Relaxed crystal structures

Ca7TiN6 (Ibam), relaxed in r2SCAN:
{"group": "Ibam", "cell": {"a": 6.293, "b": 11.444, "c": 12.722}, "sites": [["Ca", "4a", 0, 0, 0.25], ["Ca", "8j", 0.2212, 0.0454, 0], ["Ca", "16k", 0.1264, 0.2779, 0.1258], ["Ti", "4b", 0.5, 0, 0.25], ["N", "8j", 0.1115, 0.8429, 0], ["N", "16k", 0.189, 0.3948, 0.3236]]}

Ca2RuN2 (I4/mmm), relaxed in r2SCAN:
{"group": "I4/mmm", "cell": {"a": 3.612, "c": 12.22}, "sites": [["Ca", "4e", 0, 0, 0.3524], ["Ru", "2a", 0, 0, 0], ["N", "4e", 0, 0, 0.1496]]}

CaCuN (P42/mmc), relaxed in r2SCAN:
{"group": "P4_2/mmc", "cell": {"a": 3.667, "c": 6.755}, "sites": [["Ca", "2e", 0, 0, 0.25], ["Cu", "2b", 0.5, 0.5, 0], ["N", "2c", 0, 0.5, 0]]}

BaCa3Cu4N4 (P-42m), relaxed in r2SCAN:
{"group": "P-42m", "cell": {"a": 5.241, "c": 7.108}, "sites": [["Ba", "1a", 0, 0, 0], ["Ca", "1d", 0.5, 0.5, 0], ["Ca", "1c", 0, 0, 0.5], ["Ca", "1b", 0.5, 0.5, 0.5], ["Cu", "4m", 0, 0.5, 0.2729], ["N", "4n", 0.2615, 0.2615, 0.2661]]}

BaCa7Cu8N8 (I-4m2), relaxed in r2SCAN:
{"group": "I-4m2", "cell": {"a": 7.371, "c": 13.887}, "sites": [["Ba", "2a", 0, 0, 0], ["Ca", "2b", 0, 0, 0.5], ["Ca", "2c", 0, 0.5, 0.25], ["Ca", "2d", 0, 0.5, 0.75], ["Ca", "4e", 0, 0, 0.2521], ["Ca", "4f", 0, 0.5, 0.998], ["Cu", "16j", 0.2577, 0.2509, 0.1315], ["N", "8i", 0.2608, 0, 0.1337], ["N", "8i", 0.2512, 0, 0.6237]]}

Ca5Cu4AuN5 (P42/m), relaxed in r2SCAN:
{"group": "P4_2/m", "cell": {"a": 8.331, "c": 6.741}, "sites": [["Ca", "8k", 0.3032, 0.1023, 0.2502], ["Ca", "2f", 0.5, 0.5, 0.25], ["Au", "2a", 0, 0, 0], ["Cu", "4j", 0.4102, 0.7943, 0], ["Cu", "4j", 0.8028, 0.5986, 0], ["N", "4j", 0.2172, 0.8924, 0], ["N", "4j", 0.6066, 0.6966, 0], ["N", "2c", 0, 0.5, 0]]}

Ca7Cu8MgN8 (I-4m2), relaxed in r2SCAN:
{"group": "I-4m2", "cell": {"a": 7.306, "c": 13.265}, "sites": [["Mg", "2a", 0, 0, 0], ["Ca", "2b", 0, 0, 0.5], ["Ca", "2c", 0, 0.5, 0.25], ["Ca", "2d", 0, 0.5, 0.75], ["Ca", "4e", 0, 0, 0.2458], ["Ca", "4f", 0, 0.5, 0.003], ["Cu", "16j", 0.2527, 0.2492, 0.1244], ["N", "8i", 0.2367, 0, 0.1125], ["N", "8i", 0.2496, 0, 0.6262]]}

Ca3Cu4MgN4 (P-4m2), relaxed in r2SCAN:
{"group": "P-4m2", "cell": {"a": 3.638, "c": 13.007}, "sites": [["Mg", "1a", 0, 0, 0], ["Ca", "2e", 0, 0, 0.2389], ["Ca", "1d", 0, 0, 0.5], ["Cu", "2f", 0.5, 0.5, 0.1118], ["Cu", "2f", 0.5, 0.5, 0.3685], ["N", "2g", 0, 0.5, 0.101], ["N", "2g", 0, 0.5, 0.6303]]}

CaCuN (Pmmm), relaxed in r2SCAN:
{"group": "Pmmm", "cell": {"a": 3.666, "b": 3.64, "c": 10.263}, "sites": [["Ca", "1a", 0, 0, 0], ["Ca", "2q", 0, 0, 0.3351], ["Cu", "2t", 0.5, 0.5, 0.1622], ["Cu", "1h", 0.5, 0.5, 0.5], ["N", "2r", 0, 0.5, 0.1757], ["N", "1d", 0.5, 0, 0.5]]}

SrCa3Cu4N4 (P-4m2), relaxed in r2SCAN:
{"group": "P-4m2", "cell": {"a": 3.684, "c": 13.848}, "sites": [["Sr", "1a", 0, 0, 0], ["Ca", "2e", 0, 0, 0.257], ["Ca", "1d", 0, 0, 0.5], ["Cu", "2f", 0.5, 0.5, 0.1369], ["Cu", "2f", 0.5, 0.5, 0.378], ["N", "2g", 0, 0.5, 0.138], ["N", "2g", 0, 0.5, 0.6213]]}

SrCa3Cu4N4 (Imm2), relaxed in r2SCAN:
{"group": "Imm2", "cell": {"a": 5.076, "b": 8.955, "c": 8.797}, "sites": [["Sr", "2b", 0, 0.5, 0.205], ["Ca", "2b", 0, 0.5, 0.8193], ["Ca", "4d", 0, 0.1799, 0.5015], ["Cu", "4d", 0, 0.147, 0.1483], ["Cu", "4d", 0, 0.1501, 0.8493], ["N", "2a", 0, 0, 0.2997], ["N", "2a", 0, 0, 0.699], ["N", "4d", 0, 0.2952, -0.0014]]}

SrCa3Cu4N4 (P-42m), relaxed in r2SCAN:
{"group": "P-42m", "cell": {"a": 5.212, "c": 6.93}, "sites": [["Sr", "1a", 0, 0, 0], ["Ca", "1d", 0.5, 0.5, 0], ["Ca", "1c", 0, 0, 0.5], ["Ca", "1b", 0.5, 0.5, 0.5], ["Cu", "4m", 0, 0.5, 0.2602], ["N", "4n", 0.2563, 0.2563, 0.259]]}
